Relaxed structures: amorphous Ta50B20Si17Mo13

A learned potential made each cell by melting and quenching, and DFT then relaxed it at 0 K.

A cell of the glass, with its volume free (20 B, 13 Mo, 17 Si and 50 Ta atoms), relaxed in r2SCAN:
100
Lattice="11.4032 0 0 0 11.4032 0 0 0 11.4032" pbc="T T T"
Ta 1.139 3.85 0.02
Si 6.1 4.436 0.187
Ta 3.965 9.011 0.302
Mo 5.195 0.113 0.427
Ta 8.325 6.331 0.408
Ta 1.776 7.272 0.4
Si 9.341 8.934 0.487
Mo 1.648 9.905 0.844
Ta 6.777 9.414 0.995
Ta 10.566 11.087 1.03
Ta 1.706 1.115 1.242
B 3.819 6.866 1.39
Si 10.614 2.45 1.552
Ta 7.995 1.19 1.65
Ta 10.474 5.059 1.777
Si 3.118 3.303 1.942
Si 7.803 4.068 1.857
B 6.663 7.152 1.972
B 5.102 7.91 1.982
Ta 11.128 7.836 2.254
Ta 5.205 5.432 2.502
Ta 2.059 5.533 2.529
Si 8.474 7.809 2.505
Ta 5.086 1.67 2.702
Ta 4.127 10.449 2.764
B 6.458 11.091 2.792
Ta 8.856 10.243 3.023
Ta 2.913 8.057 3.063
Si 10.255 0.938 3.36
Ta 0.835 3.056 3.426
Ta 0.823 10.318 3.376
Ta 7.717 5.818 3.929
Ta 6.324 8.584 3.913
Ta 9.177 3.359 3.999
Si 6.321 3.462 4.014
Mo 2.903 0.929 4.267
Mo 3.497 4.071 4.335
Ta 11.226 5.569 4.311
Ta 7.661 1.077 4.55
B 0.731 0.931 4.651
Ta 9.658 7.933 4.753
B 10.83 1.977 5.081
Si 2.367 6.418 5.131
Ta 5.018 6.624 5.329
Mo 3.288 9.533 5.28
Mo 5.481 11.185 5.36
Mo 0.808 8.493 5.535
Si 8.017 9.855 5.474
Ta 10.54 10.946 5.588
B 1.506 11.013 5.604
B 10.835 3.657 5.708
Ta 4.521 2.369 6.055
Ta 1.495 2.656 6.139
Ta 6.563 4.453 6.345
Mo 9.262 5.118 6.426
Ta 7.663 7.4 6.593
Si 5.399 8.908 6.63
Ta 9.4 2.071 6.842
Si 3.348 0.201 6.872
Si 6.801 1.85 6.943
Ta 0.46 5.746 6.861
Ta 3.445 4.879 7.05
Ta 2.976 7.587 7.526
Ta 9.94 8.97 7.525
B 9.684 11.284 7.548
Ta 1.625 9.843 7.739
Ta 7.51 10.894 7.764
B 0.477 7.786 7.917
B 1.624 4.148 8.122
Ta 5.601 6.802 8.234
Si 7.706 5.195 8.444
Ta 0.196 0.524 8.504
Ta 2.684 2.205 8.491
Mo 11 3.628 8.469
B 9.207 0.827 8.873
Ta 5.288 0.966 8.891
Mo 9.798 6.577 8.903
Ta 5.307 3.844 9.013
Ta 7.98 2.709 9.127
B 9.449 10.552 9.137
B 3.8 5.802 9.18
Ta 5.301 9.55 9.335
B 2.899 4.275 9.417
Ta 1.385 6.133 9.382
B 7.526 6.748 9.609
B 2.466 8.705 9.833
Mo 7.999 8.812 9.791
B 3.622 7.372 9.897
Ta 2.804 11.136 9.98
Ta 11.399 9.175 10.071
B 1.435 1.609 10.368
Mo 7.726 0.081 10.454
Si 9.872 4.487 10.526
Ta 10.435 1.827 10.557
B 0.661 0.061 10.777
Ta 3.717 2.368 11.02
Si 6.375 2.133 11.052
Si 10.838 6.731 11.148
Ta 5.708 6.944 11.131
Mo 3.571 5.18 11.389

A cell of the glass, with its volume free (20 B, 13 Mo, 17 Si and 50 Ta atoms), relaxed in r2SCAN:
100
Lattice="11.3828 0 0 0 11.3828 0 0 0 11.3828" pbc="T T T"
Ta 7.933 8.742 0.188
Ta 3.89 11.077 0.555
Ta 3.714 6.713 0.722
Si 7.918 1.602 0.833
Ta 0.664 10.712 0.88
Si 5.465 1.802 1.123
B 2.354 3.145 1.264
Ta 9.783 3.297 1.293
B 8.041 5.078 1.3
B 10.696 1.105 1.437
Mo 5.29 8.751 1.374
Ta 4.459 4.181 1.461
B 8.358 6.892 1.465
B 1.634 7.298 1.46
Ta 10.738 7.97 1.533
Si 9.521 10.262 1.455
Ta 0.9 5.079 1.78
Ta 6.847 10.945 1.823
Ta 6.359 6.229 2.465
Si 2.328 0.183 2.593
Ta 7.152 3.2 2.721
Mo 2.375 9.021 2.741
Si 4.493 10.501 3.008
Si 9.341 1.196 3.071
Ta 0.632 2.125 3.075
B 10.828 4.062 3.105
Ta 9.467 5.837 3.166
Ta 8.289 8.535 3.169
Si 2.687 3.738 3.257
Ta 2.921 6.249 3.534
Ta 4.242 1.659 3.57
Si 0.47 7.361 3.634
Ta 11.034 10.348 3.626
B 8.556 10.799 3.558
Ta 4.783 8.106 4.014
Ta 5.073 4.472 4.346
Mo 6.459 10.257 4.535
Ta 9.503 3.119 4.611
Si 7.584 4.855 4.554
B 10.874 1.033 4.776
Si 6.398 1.427 4.794
Ta 0.471 5.057 4.859
B 9.152 9.877 4.918
Mo 1.716 0.153 5.012
Ta 7.004 7.182 5.354
Si 3.986 10.277 5.465
Ta 1.848 8.445 5.558
B 2.296 6.012 5.701
Ta 10.18 7.822 5.725
Ta 8.702 0.641 5.83
Ta 2.846 3.636 5.812
B 4.917 2.453 5.943
B 6.35 5.2 6.164
B 5.518 8.963 6.207
Ta 0.142 2.641 6.359
Mo 7.063 3.059 6.42
Mo 4.221 6.434 6.45
Ta 10.905 10.518 6.541
Ta 9.068 5.119 6.623
B 5.028 4.162 6.657
Mo 7.981 9.176 6.661
Ta 3.317 0.931 6.922
B 9.279 2.785 7.1
B 1.787 10.442 7.066
B 1.112 0.702 7.299
Ta 6.029 11.223 7.311
Mo 1.307 5.446 7.623
Si 5.821 7.861 7.906
Ta 3.684 9.375 7.937
B 9.996 8.887 8.018
Si 3.588 4.544 8.195
Mo 6.197 5.315 8.313
Ta 1.037 8.54 8.29
Mo 10.559 1.245 8.412
Si 7.948 1.706 8.404
Ta 5.337 2.543 8.432
Ta 10.501 6.592 8.392
Mo 1.854 2.568 8.454
B 10.693 10.393 8.829
Ta 8.409 10.518 8.776
Ta 8.092 7.642 8.992
Ta 10.777 3.854 9.122
Si 8.423 5.049 9.198
Si 4.208 0.122 9.302
Ta 3.652 6.907 9.277
Ta 1.423 11.162 9.43
Ta 5.537 9.27 10.131
Si 4.777 4.774 10.342
Ta 6.501 0.606 10.356
Ta 10.529 8.91 10.418
Ta 2.208 4.501 10.537
Mo 0.877 6.631 10.607
Ta 3.633 2.253 10.713
Ta 9.723 0.461 10.779
Ta 6.983 3.586 10.931
Ta 2.369 8.844 11.03
B 11.326 4.372 11.238
Ta 9.627 5.957 11.226
Mo 6.612 6.341 11.186
Ta 0.77 2.155 11.352

A cell of the glass, with its volume free (20 B, 13 Mo, 17 Si and 50 Ta atoms), relaxed in r2SCAN:
100
Lattice="11.3538 0 0 0 11.3538 0 0 0 11.3538" pbc="T T T"
Ta 6.994 7.574 0.25
Ta 10.876 9.869 0.563
Ta 2.761 5.151 0.705
Ta 7.117 10.652 0.705
Mo 2.318 2.131 0.754
Si 9.249 2.538 0.891
Ta 11.263 4.501 0.884
Mo 5.101 1.585 1.12
Ta 5.671 4.852 1.146
Ta 8.409 5.092 1.374
Ta 0.923 7.486 1.438
B 3.233 0.223 1.452
B 3.876 3.459 1.577
Mo 4.365 7.8 1.611
Si 4.977 10.478 2.031
Si 11.295 2.23 2.191
Ta 8.883 8.41 2.212
B 6.469 8.954 2.278
Ta 9.492 0.274 2.362
Ta 7.193 2.163 2.445
Si 2.49 9.452 2.436
Mo 1.189 0.256 2.572
Si 6.51 6.812 2.706
B 1.84 5.746 2.806
Ta 1.959 3.455 3.139
Si 4.882 3.189 3.334
Ta 4.157 5.741 3.423
Ta 11.051 6.025 3.421
Mo 0.044 9.349 3.439
Ta 9.465 3.379 3.481
Ta 3.779 0.853 3.708
Si 8.625 6.286 3.803
B 9.344 9.857 3.846
Mo 6.944 4.449 3.994
Ta 4.668 8.769 4.043
Ta 7.173 10.382 4.049
Ta 2.047 7.622 4.33
Si 8.2 1.323 4.605
B 3.49 2.945 5.092
Ta 2.158 10.46 5.061
Si 11.121 4.128 5.162
Ta 2.192 4.973 5.327
Ta 10.312 11.304 5.289
Ta 6.71 6.996 5.365
B 3.923 6.92 5.527
Ta 9.481 8.292 5.471
Ta 5.783 2.173 5.649
Ta 1.183 2.067 5.68
Si 0.224 6.576 5.969
Mo 4.868 4.909 6.074
B 3.335 8.587 6.149
Ta 5.067 10.474 6.129
B 7.041 4.321 6.219
Si 3.369 1.024 6.379
Ta 9.058 2.913 6.38
Ta 9.067 5.594 6.364
Mo 0.782 8.924 6.613
Si 7.297 9.28 6.618
Ta 7.67 0.518 7.022
Si 0.796 11.306 7.148
B 6.74 5.651 7.375
Mo 3.342 3.304 7.521
Ta 2.509 6.669 7.528
Ta 5.165 7.732 7.504
Ta 0.158 4.47 7.648
Ta 9.537 10.019 7.849
Ta 3.072 10.003 8.071
Mo 10.658 1.558 8.232
Ta 6.675 3.278 8.249
Ta 5.002 1.003 8.29
Ta 10.796 7.371 8.323
B 8.569 2.069 8.384
Ta 7.992 7.495 8.439
Si 4.809 5.172 8.464
B 9.373 5.626 8.864
B 1.415 8.392 8.909
Ta 2.208 1.231 8.963
Ta 6.549 10.078 9.172
B 2.998 4.924 9.422
B 4.494 8.898 9.442
Mo 0.318 10.284 9.376
B 6.004 7.922 9.607
B 10.861 5.21 9.741
Ta 9.344 3.58 9.845
Ta 1.232 3.529 9.923
Mo 7.022 5.361 9.889
Ta 8.747 0.562 10.132
Ta 1.336 6.332 10.149
Ta 4.4 3.188 10.329
B 6.11 1.054 10.437
Ta 4.412 6.629 10.427
Si 8.814 9.243 10.381
B 0.296 8.282 10.454
Mo 4.268 11.101 10.702
Ta 2.653 8.711 10.849
Ta 9.786 6.811 10.971
B 5.214 8.929 10.981
Ta 11.23 1.378 11.071
Si 7.012 2.984 11.136
Si 1.82 11.105 11.294

A cell of the glass, with its volume free (20 B, 13 Mo, 17 Si and 50 Ta atoms), relaxed in r2SCAN:
100
Lattice="11.3912 0 0 0 11.3912 0 0 0 11.3912" pbc="T T T"
Ta 4.403 5.607 0.144
Ta 8.714 7.167 0.428
B 6.175 7.734 0.714
Ta 0.693 10.783 0.685
Mo 5.101 9.9 0.945
Mo 2.294 7.989 1.034
B 2.093 1.002 1.321
Ta 10.475 2.973 1.306
Si 5.14 0.939 1.511
Ta 3.343 2.819 1.764
Ta 10.638 8.597 1.812
Ta 9.451 0.022 1.852
B 5.058 4.247 1.93
Mo 11.29 6.002 2.027
Ta 6.543 5.912 2.139
Ta 7.175 2.611 2.16
Si 8.907 4.906 2.222
Si 4.684 7.856 2.218
Ta 7.528 9.042 2.274
B 6.757 11.311 2.3
Mo 3.089 10.783 2.384
Si 1.162 3.957 2.534
Ta 3.177 5.718 2.704
B 1.366 9.216 2.709
B 1.332 7.403 2.957
B 11.376 10.364 3.042
Mo 0.913 1.244 3.183
Si 9.776 1.848 3.593
Ta 8.993 7.049 3.648
B 9.585 9.647 3.567
Ta 5.208 1.302 3.943
Ta 5.46 9.949 3.973
B 1.432 10.301 4.137
Ta 7.989 0.054 4.21
Ta 5.095 4.101 4.317
Ta 10.455 4.165 4.269
Mo 2.947 8.263 4.346
Ta 5.794 7.227 4.519
Ta 2.321 3.081 4.643
Mo 1.225 5.732 4.618
Ta 0.012 8.38 4.598
Si 7.37 2.46 4.655
Ta 7.684 4.952 4.946
Mo 10.693 11.187 5.01
B 0.066 2.183 5.138
B 3.57 5.901 5.085
Ta 3.267 11.344 5.092
Ta 8.563 9.094 5.641
B 7.774 7.01 6.026
B 4.259 9.477 6.003
Si 4.229 2.05 6.219
Ta 9.404 1.98 6.241
Ta 10.03 6.272 6.221
Si 5.46 5.666 6.523
Ta 1.676 9.724 6.531
B 8.632 11.219 6.479
Ta 6.227 11.288 6.498
Ta 1.456 1.328 6.736
B 9.25 4.194 6.667
Mo 1.732 6.841 6.837
B 3.536 8.141 6.803
Ta 6.544 3.207 6.909
Ta 0.389 3.962 6.929
Ta 3.311 4.334 6.966
Ta 5.986 8.304 7.221
Si 11.054 8.304 7.201
B 7.957 10.067 7.616
Ta 10.491 10.695 7.839
Ta 7.708 5.476 7.956
Ta 3.754 10.172 8.248
Si 11.073 1.816 8.405
Ta 8.791 8.02 8.394
B 1.77 5.141 8.58
Ta 3.84 6.584 8.583
Ta 8.263 0.807 8.665
Ta 5.062 1.59 8.683
Ta 11.133 6.142 8.876
Ta 9.549 3.67 8.976
Mo 1.564 0.272 9.228
Si 5.397 4.578 9.199
Si 7.153 3 9.326
Mo 0.989 8.684 9.336
Ta 6.335 10.102 9.291
Ta 3.062 3.447 9.757
B 11.301 10.374 9.928
Ta 6.568 6.921 9.986
Mo 4.533 8.4 10.343
Mo 10.325 0.814 10.53
Ta 9.284 9.683 10.773
Si 2.683 9.822 10.77
Ta 3.605 0.749 10.946
Si 10.254 5.117 11.133
Si 1.181 2.131 11.159
Ta 7.679 4.677 11.198
Si 0.099 7.256 11.175
Si 8.47 2.229 11.258
Ta 5.547 2.908 11.309
B 7.013 9.01 11.268
Ta 7.08 0.164 11.381
Ta 1.493 4.882 11.355

A cell of the glass, with its volume free (20 B, 13 Mo, 17 Si and 50 Ta atoms), relaxed in r2SCAN:
100
Lattice="11.3743 0 0 0 11.3743 0 0 0 11.3743" pbc="T T T"
Ta 2.137 1.752 0.101
Ta 7.827 2.959 0.091
Ta 4.687 3.183 0.181
Ta 8.145 7.86 0.27
Ta 1.989 9.138 0.271
B 4.236 8.511 0.437
Si 0.316 11.274 0.419
Mo 9.174 0.695 0.532
B 9.098 9.853 0.665
B 0.264 3.116 0.922
Si 5.832 9.765 0.996
B 9.866 2.878 1.149
Ta 1.945 4.688 1.24
B 3.909 0.984 1.351
Ta 6.217 1.047 1.569
Si 4.378 5.267 1.73
Ta 0.052 7.03 1.812
Ta 8.674 5.465 1.903
Mo 2.939 7.349 1.897
Ta 5.869 7.369 1.964
B 1.407 2.647 2.265
Mo 7.866 10.221 2.347
Ta 10.731 9.874 2.364
Mo 1.965 0.311 2.511
Mo 10.973 1.335 2.46
Ta 6.382 4.062 2.647
Ta 3.688 2.671 2.732
Mo 8.408 2.229 2.872
Si 8.423 7.885 2.924
Ta 10.895 4.036 2.979
Mo 4.631 10.986 3.195
B 4.283 8.783 3.366
B 9.398 0.172 3.61
Ta 1.977 9.1 3.764
B 11.219 8.063 3.949
B 8.643 4.248 4.005
Si 5.744 2.05 4.118
Ta 1.363 6.072 4.086
Ta 9.892 6.259 4.334
Ta 7.142 6.066 4.396
Ta 6.44 8.811 4.402
Si 3.538 4.413 4.521
Ta 4.313 6.84 4.501
Si 0.199 0.094 4.622
Ta 7.261 0.11 4.59
Ta 1.42 2.666 4.651
Si 2.929 0.384 5.009
B 7.306 3.679 4.96
Ta 9.621 9.568 5.075
Ta 9.674 2.126 5.256
B 5.043 0.531 5.508
Mo 4.264 9.569 5.697
Si 11.293 4.513 5.755
Si 2.331 7.726 5.926
Ta 3.952 2.522 6.243
B 5.945 7.322 6.199
Ta 5.507 4.874 6.338
Ta 11.223 7.192 6.433
Mo 6.707 2.103 6.45
Ta 8.306 7.429 6.561
Ta 1.412 10.01 6.615
Ta 8.76 4.647 6.654
Ta 2.441 5.248 6.668
Si 8.566 0.113 6.811
B 1.879 3.128 7.185
Ta 6.77 9.483 7.186
Mo 11.034 0.634 7.262
Si 10.264 2.931 7.723
Ta 4.15 7.447 7.682
Ta 10.131 9.374 7.861
Ta 5.417 0.354 8.039
Ta 2.631 1.006 8.02
B 0.805 2.414 8.236
B 4.266 5.282 8.387
Mo 0.376 4.806 8.485
Ta 6.589 6.373 8.564
Ta 1.409 7.952 8.633
Si 3.483 9.832 8.555
Ta 8.264 1.744 8.83
Ta 5.842 3.512 8.89
B 2.619 5.945 8.851
Ta 9.843 6.589 9.04
Si 8.079 8.401 9.086
Ta 2.749 3.689 9.346
Si 8.358 4.433 9.342
Ta 1.113 10.74 9.426
B 4.122 1.833 9.641
Si 9.914 11.263 9.555
Ta 5.51 8.654 9.924
Ta 11.012 2.092 10.151
Si 6.099 1.362 10.317
Ta 7.521 10.557 10.445
Mo 1.085 6.3 10.674
Ta 3.999 6.304 10.66
Ta 10.643 8.919 10.736
B 0.927 3.92 10.759
Ta 4.165 11.069 10.889
Mo 10.228 4.662 11.199
Ta 6.584 5.399 11.318
B 10.229 6.791 11.279

A cell of the glass, with its volume free (20 B, 13 Mo, 17 Si and 50 Ta atoms), relaxed in r2SCAN:
100
Lattice="11.3906 0 0 0 11.3906 0 0 0 11.3906" pbc="T T T"
B 2.137 4.532 -0.001
Si 7.364 0.894 0.086
B 3.354 5.835 0.101
Ta 5.473 5.185 0.453
Ta 3.402 2.785 0.788
Ta 11.34 9.578 0.857
Si 11.075 6.481 0.964
Ta 8.489 5.502 1.134
Ta 6.717 8.001 1.166
Si 2.758 10.06 1.203
Mo 8.832 10.541 1.216
Ta 0.714 2.842 1.355
Mo 3.885 7.761 1.407
Ta 6.319 2.764 1.617
Ta 9.175 2.371 1.728
Si 11.02 0.509 1.819
Ta 5.799 10.661 1.855
Ta 2.547 5.375 2.144
Ta 2.148 0.738 2.55
Ta 9.381 7.865 2.47
Ta 1.224 7.793 2.828
Si 4.431 3.867 2.92
B 7.933 4.084 2.855
Ta 10.681 4.683 2.926
B 7.767 9.761 2.901
Ta 5.901 5.962 3.111
B 5.421 8.44 3.066
B 10.899 9.21 3.209
Ta 4.683 1.332 3.544
Ta 7.808 0.883 3.646
B 3.456 7.117 3.616
Ta 3.5 9.623 3.662
Ta 2.064 3.238 3.977
B 8.918 3.177 4.005
Ta 10.846 1.765 4.181
B 2.085 6.173 4.198
Mo 7.441 7.967 4.297
Ta 0.933 10.345 4.36
Mo 9.421 10.303 4.384
Ta 6.375 3.411 4.545
Ta 8.684 5.544 4.458
Ta 6.163 10.27 4.563
B 10.104 3.877 5.124
Ta 3.912 5.234 5.138
Si 5.024 7.682 5.132
Ta 10.462 7.847 5.178
B 4.16 2.8 5.344
Ta 0.464 5.472 5.538
Ta 2.454 1.106 5.721
Ta 2.309 7.944 5.665
Mo 6.716 5.615 6.028
B 8.603 9.075 6.063
Si 4.124 9.898 6.213
Si 11.253 0.261 6.346
Ta 5.598 1.033 6.343
Ta 8.308 2.874 6.334
B 8.253 7.323 6.289
B 0.445 9.39 6.325
Mo 0.011 2.959 6.657
B 10.15 9.49 6.801
Mo 6.566 9.062 6.936
Ta 8.588 11.346 6.907
Ta 2.534 3.576 7.021
Ta 9.476 5.513 7.179
B 3.767 0.15 7.304
Mo 5.227 3.509 7.338
Ta 4.879 6.581 7.542
B 7.291 6.882 7.735
Mo 1.983 10.389 7.684
Ta 0.274 7.694 7.782
B 6.692 10.935 8.021
Si 0.572 5.13 8.175
Si 7.349 4.448 8.322
Si 2.755 7.736 8.275
Ta 8.953 8.31 8.415
Si 0.914 1.346 8.464
Ta 9.816 2.995 8.683
Mo 4.717 10.146 8.737
Ta 10.848 10.541 8.748
B 6.385 8.001 8.771
Ta 6.954 1.562 8.885
Ta 3.538 1.701 8.881
Ta 3.651 4.704 9.477
Mo 1.027 3.418 9.901
Mo 10.117 5.916 9.935
Mo 7.283 6.433 10.004
Ta 4.562 7.295 10.146
Si 11.061 8.347 10.107
Ta 7.234 9.923 10.119
Ta 2.179 9.356 10.17
Si 5.337 2.992 10.335
Ta 1.502 6.547 10.489
B 9.586 9.919 10.501
Ta 10.009 0.998 10.708
Ta 7.869 3.546 10.677
Ta 1.571 0.557 11.013
Ta 4.562 0.539 11.069
Si 4.84 9.475 11.199
Si 10.318 3.821 11.289
Si 8.938 7.986 11.271
